Relaxed surfaces of SrBaTe2 (P4/mmm)

Miller indices refer to the conventional cell with roughly a = 4.8 Å, c = 6.8 Å. A slab's termination, or an adsorbate's site, needn't be the most stable one. Unless it was free, the lattice is the bulk crystal's, which may come from another functional.

A (110) slab (5 Ba, 5 Sr and 10 Te atoms), relaxed in r2SCAN+rVV10:
20
Lattice="6.8554 0 0 0 6.8564 0 0 0 29.5129" pbc="T T F"
Te 3.428 0 7.779
Ba 3.428 3.428 7.865
Te 0 3.428 8.016
Sr 0 0 8.127
Ba 3.428 0 11.285
Te 3.428 3.428 11.296
Te 0 0 11.403
Sr 0 3.428 11.357
Sr 0 0 14.756
Te 3.428 0 14.756
Te 0 3.428 14.756
Ba 3.428 3.428 14.756
Te 0 0 18.11
Ba 3.428 0 18.228
Sr 0 3.428 18.156
Te 3.428 3.428 18.217
Sr 0 0 21.386
Te 0 3.428 21.497
Ba 3.428 3.428 21.647
Te 3.428 0 21.734

A (001) slab (2 Ba, 2 Sr and 4 Te atoms), relaxed in r2SCAN+rVV10 with the first 4 atoms held:
8
Lattice="4.8482 0 0 0 4.8482 0 0 0 26.083" pbc="T T F"
Te 0 0 11.328
Ba 2.424 2.424 11.328
Sr 0 0 14.755
Te 2.424 2.424 14.755
Te 2.424 2.424 7.84
Sr 0 0 8.022
Te 0 0 18.132
Ba 2.424 2.424 18.136

A (210) slab (14 Ba, 14 Sr and 28 Te atoms), relaxed in r2SCAN+rVV10:
56
Lattice="6.8554 0 0 0 21.682 0 0 0 30.9774" pbc="T T F"
Ba 3.428 20.863 7.877
Te 0 20.848 7.986
Te 3.428 13.051 8.846
Te 3.428 2.297 8.92
Sr 0 2.191 9.244
Sr 0 13.225 9.246
Ba 3.428 16.201 10.035
Ba 3.428 5.445 10.128
Te 0 16.296 10.142
Te 0 5.397 10.258
Sr 0 19.549 11.036
Te 3.428 19.531 10.989
Te 3.428 8.638 11.139
Sr 0 8.507 11.407
Ba 3.428 11.882 12.098
Ba 3.428 1.1 12.218
Te 0 11.849 12.218
Te 0 1.076 12.333
Sr 0 15.215 13.288
Te 3.428 15.171 13.26
Sr 0 4.305 13.426
Te 3.428 4.325 13.374
Ba 3.428 18.448 14.32
Te 0 18.46 14.33
Ba 3.428 7.595 14.443
Te 0 7.572 14.532
Sr 0 0 15.489
Te 3.428 0 15.489
Sr 0 10.841 15.489
Te 3.428 10.841 15.489
Te 0 14.11 16.445
Ba 3.428 14.087 16.535
Te 0 3.222 16.647
Ba 3.428 3.234 16.657
Sr 0 17.377 17.551
Te 3.428 17.357 17.604
Sr 0 6.467 17.689
Te 3.428 6.511 17.717
Te 0 20.606 18.644
Te 0 9.833 18.76
Ba 3.428 20.582 18.759
Ba 3.428 9.8 18.879
Sr 0 13.175 19.57
Te 3.428 13.044 19.838
Sr 0 2.133 19.941
Te 3.428 2.151 19.988
Te 0 16.285 20.719
Te 0 5.386 20.835
Ba 3.428 16.237 20.849
Ba 3.428 5.481 20.943
Sr 0 8.457 21.731
Sr 0 19.491 21.734
Te 3.428 8.631 22.131
Te 3.428 19.385 22.057
Te 0 0.834 22.992
Ba 3.428 0.819 23.101

A (113) slab (7 Ba, 7 Sr and 14 Te atoms), relaxed in r2SCAN+rVV10 with the first 12 atoms held:
28
Lattice="6.8564 0 0 3.4282 12.36 0 0 0 30.0607" pbc="T T F"
Sr 3.428 0.95 12.654
Te 6.856 0.95 12.654
Ba 3.428 5.703 13.604
Te 6.856 5.703 13.604
Sr 3.428 10.457 14.555
Te 6.856 10.457 14.555
Te 3.428 2.851 15.506
Ba 6.856 2.851 15.506
Te 3.428 7.604 16.456
Sr 6.856 7.604 16.456
Te 3.428 12.358 17.407
Ba 6.856 12.358 17.407
Ba 3.428 1.988 8.044
Te 6.856 2.103 7.978
Ba 3.428 11.493 9.778
Te 6.856 11.472 9.79
Te 3.428 3.739 10.839
Sr 6.856 3.625 10.876
Ba 6.856 8.641 11.728
Te 3.428 8.667 11.754
Sr 3.428 4.693 18.165
Te 6.856 4.836 18.353
Te 6.856 9.48 19.341
Ba 3.428 9.585 19.391
Sr 6.856 1.972 20.067
Te 3.428 2.134 20.197
Sr 6.856 11.688 21.736
Te 3.428 11.724 22.047
